Relaxed surfaces of GeZnIn2P4 (I-42m)

Miller indices refer to the conventional cell with roughly a = 5.7 Å, c = 11.2 Å. A slab's termination, or an adsorbate's site, needn't be the most stable one. Unless it was free, the lattice is the bulk crystal's, which may come from another functional.

A (110) slab (3 Ge, 6 In, 12 P and 3 Zn atoms), relaxed in r2SCAN+rVV10 with the first 8 atoms held:
24
Lattice="6.9182 0 0 -2.3071 6.5221 0 0 0 24.3573" pbc="T T F"
In 3.459 0 11.197
P 3.35 2.523 11.164
In -1.154 3.261 11.197
P -1.263 5.784 11.23
Ge 0 0 13.194
P 0.089 2.342 13.194
Zn 2.306 3.261 13.194
P 2.433 5.657 13.194
P -1.438 5.908 6.901
P 3.234 2.604 7.165
In 3.093 0.126 7.592
In 5.524 3.564 7.592
Zn -2.237 6.473 9.107
P 0.13 2.368 9.175
Ge 2.303 3.263 9.185
P 2.422 5.61 9.175
P -1.239 5.767 15.119
P 3.385 2.498 15.202
In -1.115 3.245 15.275
In 1.18 6.491 15.275
Ge 1.993 3.482 16.74
Zn 6.615 0.214 16.755
P 0.059 2.487 17.431
P 2.286 5.638 17.431

A (102) slab (6 Ge, 12 In, 24 P and 6 Zn atoms), relaxed in r2SCAN+rVV10:
48
Lattice="5.648 0 0 0 15.9763 0 0 0 24.5461" pbc="T T F"
P 1.435 3.91 6.893
P 1.294 8.173 7.13
P 1.529 11.827 7.057
P 1.159 0.082 7.189
In 2.503 6.005 7.643
Zn 2.497 1.984 7.682
In 2.557 14.062 7.709
Ge 2.531 9.919 7.805
In 0.15 3.965 9.072
Ge 0.092 0.025 9.241
P 4.332 1.891 9.176
Zn 0.093 7.939 9.25
P 4.322 9.872 9.219
In 0.055 11.991 9.178
P 4.32 6.042 9.395
P 4.36 14.103 9.419
P 1.558 7.866 11.162
P 1.476 15.91 11.157
In 2.916 2.025 11.283
P 1.476 4.111 11.289
Ge 2.926 5.954 11.299
P 1.447 12.062 11.326
Zn 2.897 13.978 11.334
In 2.903 10.002 11.357
Zn 0.073 3.997 13.212
P 4.271 5.912 13.22
In 0.079 7.973 13.189
Ge 0.102 12.02 13.247
P 4.3 13.863 13.257
In 0.092 15.95 13.264
P 4.3 2.064 13.389
P 4.382 10.109 13.384
P 1.536 3.872 15.128
P 1.496 11.932 15.151
Ge 2.916 1.973 15.305
P 1.498 8.103 15.328
Zn 2.917 10.036 15.297
P 1.508 0.107 15.371
In 2.879 5.984 15.368
In 2.974 14.009 15.474
Ge 5.355 8.055 16.741
In 5.381 3.912 16.837
Zn 5.321 0.015 16.864
In 5.327 11.969 16.904
P 3.983 1.916 17.357
P 4.118 9.802 17.416
P 4.353 6.147 17.489
P 4.259 14.065 17.653

A (211) slab (5 Ge, 10 In, 20 P and 5 Zn atoms), relaxed in r2SCAN+rVV10 with the first 14 atoms held:
40
Lattice="6.9182 0 0 0.0016 10.5669 0 0 0 26.2974" pbc="T T F"
P 4.703 9.908 11.215
In 5.766 5.284 11.484
P 3.352 5.98 11.732
Ge 4.613 1.51 12.1
P 2.434 2.311 12.427
In 3.461 8.303 12.716
P 1.046 8.974 13.026
Zn 2.307 4.529 13.333
P 0.091 5.38 13.68
In 1.154 0.755 13.949
P 5.657 1.451 14.197
Ge 0.002 7.548 14.565
P 4.741 8.349 14.892
In 5.766 3.774 15.181
P 4.581 0.878 7.35
P 3.246 7.411 7.916
Ge 6.308 10.142 7.873
In 5.707 7.508 8.15
P 2.294 3.939 8.426
Zn 4.289 2.768 8.731
In 3.382 9.763 8.95
P 1.044 0.034 9.381
Ge 2.455 5.948 9.57
P 0.263 6.802 10.004
In 1.242 2.437 10.165
P 5.695 2.933 10.594
Zn 0.019 9.049 10.921
P 3.376 4.528 15.341
Zn 4.684 10.549 15.872
P 2.469 0.895 16.204
In 3.498 6.763 16.523
P 1.016 7.551 16.688
Ge 2.478 3.172 16.962
P 0.273 3.792 17.344
In 0.738 10.024 17.323
Zn 6.506 5.981 17.764
P 5.405 10.384 18.191
In 5.492 2.267 18.389
P 4.413 5.96 18.754
P 3.627 3.875 18.96

A (103) slab (8 Ge, 16 In, 32 P and 8 Zn atoms), relaxed in r2SCAN+rVV10:
64
Lattice="5.648 0 0 0 20.3652 0 0 0 26.8733" pbc="T T F"
P 4.389 1.758 7.333
P 2.136 11.539 7.784
Ge 5.114 19.936 7.755
P 1.153 16.013 8.243
In 5.357 3.806 8.347
P 3.926 5.914 8.251
In 2.54 13.926 8.471
P 3.754 10.23 8.61
P 1.5 19.847 8.916
Zn 2.525 17.692 9.073
Zn 5.579 7.063 9.231
In 2.866 1.547 9.387
In 0.078 11.67 9.401
P 1.51 3.596 10.068
P 4.42 13.767 10.105
Ge 2.897 5.47 10.315
Ge 0.073 15.664 10.274
P 4.321 17.529 10.581
P 1.62 7.416 10.681
In 2.995 9.656 10.941
In 0.064 19.601 11.051
P 4.24 1.247 11.527
P 1.358 11.44 11.627
Zn 0.05 3.082 11.931
Zn 2.881 13.291 11.902
P 4.313 5.042 12.136
P 1.476 15.235 12.129
In 0.068 7.09 12.691
In 2.909 17.236 12.679
P 4.291 9.131 13.082
P 1.485 19.293 13.101
Ge 2.884 0.787 13.393
Ge 0.06 10.965 13.48
P 1.467 2.62 13.791
P 4.309 12.824 13.772
In 2.892 4.661 14.183
In 0.085 14.881 14.194
P 1.489 6.709 14.737
P 4.3 16.881 14.745
Zn 2.874 8.669 14.943
Zn 0.057 18.825 14.972
P 4.181 0.311 15.247
P 1.416 10.505 15.346
In 2.888 12.516 15.822
In 0.171 2.095 15.932
P 4.444 4.335 16.193
P 1.497 14.587 16.292
Ge 0.073 6.281 16.558
Ge 2.897 16.453 16.599
P 4.334 8.155 16.805
P 1.596 18.35 16.768
In 2.902 0.082 17.472
In 0.042 10.204 17.486
Zn 2.755 4.689 17.643
Zn 5.349 14.424 17.801
P 4.324 12.27 17.957
P 0.93 1.521 18.263
In 5.364 18.19 18.403
In 2.533 7.945 18.526
P 1.102 5.837 18.623
P 3.976 16.104 18.63
P 4.96 0.212 19.089
Ge 2.29 12.18 19.119
P 1.565 9.993 19.54

A (100) slab (4 Ge, 8 In, 16 P and 4 Zn atoms), relaxed in r2SCAN+rVV10:
32
Lattice="5.648 0 0 0 11.298 0 0 0 25.6826" pbc="T T F"
P 2.23 7.437 7.248
P 3.63 9.168 7.222
In 0.063 8.335 8.462
In 4.891 3.737 8.748
Ge 2.955 5.858 8.864
Zn 3.151 10.747 8.874
P 4.298 1.317 9.835
P 1.43 4.439 9.96
P 1.261 10.01 10.023
P 4.444 6.959 10.217
In 2.777 2.762 11.348
Ge 5.589 0.048 11.383
In 2.823 8.516 11.398
Zn 0.111 5.601 11.592
P 1.313 1.302 12.771
P 4.275 10.002 12.83
P 4.197 4.353 12.853
P 1.511 6.951 12.912
Zn 2.713 11.25 14.09
In 0.001 2.867 14.285
Ge 2.883 5.697 14.299
In 0.047 8.411 14.334
P 4.028 1.31 15.466
P 1.563 4.361 15.659
P 1.394 10.088 15.723
P 4.174 6.966 15.848
Ge 5.517 0.209 16.819
Zn 5.321 5.098 16.809
In 3.581 9.386 16.935
In 2.761 2.686 17.221
P 0.594 1.788 18.434
P 4.842 3.519 18.461

A (101) slab (9 Ge, 18 In, 36 P and 9 Zn atoms), relaxed in r2SCAN+rVV10 with the first 36 atoms held:
72
Lattice="6.9182 0 0 -0.0016 15.468 0 0 0 30.2074" pbc="T T F"
In 3.459 1.547 11.671
In 5.765 6.703 11.671
In 1.152 11.859 11.671
P 2.216 3.675 12.222
P 4.522 8.831 12.222
P 6.827 13.987 12.222
Zn 0 3.093 12.934
Zn 2.306 8.249 12.934
Zn 4.611 13.405 12.934
P 5.874 5.133 13.645
P 1.261 10.289 13.645
P 3.566 15.445 13.645
In 3.459 4.64 14.197
In 5.765 9.796 14.197
In 1.152 14.952 14.197
P 6.791 1.578 14.79
P 2.178 6.734 14.79
P 4.484 11.89 14.79
Ge 4.613 1.031 15.46
Ge 0 6.187 15.46
Ge 2.306 11.343 15.46
P 3.568 3.019 16.13
P 5.874 8.175 16.13
P 1.261 13.331 16.13
In 1.154 2.578 16.723
In 3.459 7.734 16.723
In 5.765 12.89 16.723
P 6.829 4.706 17.274
P 2.216 9.862 17.274
P 4.522 15.018 17.274
Zn 4.613 4.124 17.986
Zn 0 9.28 17.986
Zn 2.306 14.436 17.986
P 1.263 1.008 18.697
P 3.568 6.164 18.697
P 5.874 11.32 18.697
P 4.846 1.675 7.528
P 1.494 4.267 8.339
P 5.696 15.231 8.273
Zn 2.768 2.284 8.412
P 3.664 9.564 8.412
Zn 4.198 7.429 8.798
In 6.113 3.36 8.948
In 3.761 14.146 9.436
In 1.435 9.052 9.508
P 6.794 10.983 9.602
P 2.059 0.49 9.765
P 4.589 5.447 9.755
Ge 2.318 5.053 10.336
Ge 6.777 0.088 10.442
Ge 4.712 10.303 10.396
P 1.292 7.089 11.051
P 3.599 12.273 11.073
P 5.879 2.091 11.157
In 5.73 0.613 19.239
In 1.187 5.68 19.284
In 3.531 10.634 19.388
P 2.185 12.844 19.742
P 6.821 7.795 19.833
P 4.386 2.688 19.93
Ge 2.149 2.18 20.543
Ge 4.68 7.095 20.525
Ge 0.032 12.237 20.57
P 5.747 14.251 21.098
In 5.57 4.539 21.22
P 1.191 4.171 21.354
P 3.708 9.026 21.453
In 1.185 9.207 21.505
In 3.249 14.238 21.493
Zn 0.4 15.37 22.21
P 2.365 0.894 22.552
P 0.262 11.245 22.559
